Relaxed crystal structures

Hf3TiSi4O16 (P-4m2), relaxed in r2SCAN:
{"group": "P-4m2", "cell": {"a": 6.518, "c": 5.946}, "sites": [["Ti", "1a", 0, 0, 0], ["Hf", "1c", 0.5, 0.5, 0.5], ["Hf", "2g", 0, 0.5, 0.7497], ["Si", "1d", 0, 0, 0.5], ["Si", "1b", 0.5, 0.5, 0], ["Si", "2g", 0, 0.5, 0.2465], ["O", "4j", 0.3096, 0, 0.9316], ["O", "4j", 0.1826, 0, 0.3149], ["O", "4k", 0.8151, 0.5, 0.4284], ["O", "4k", 0.6855, 0.5, 0.82]]}
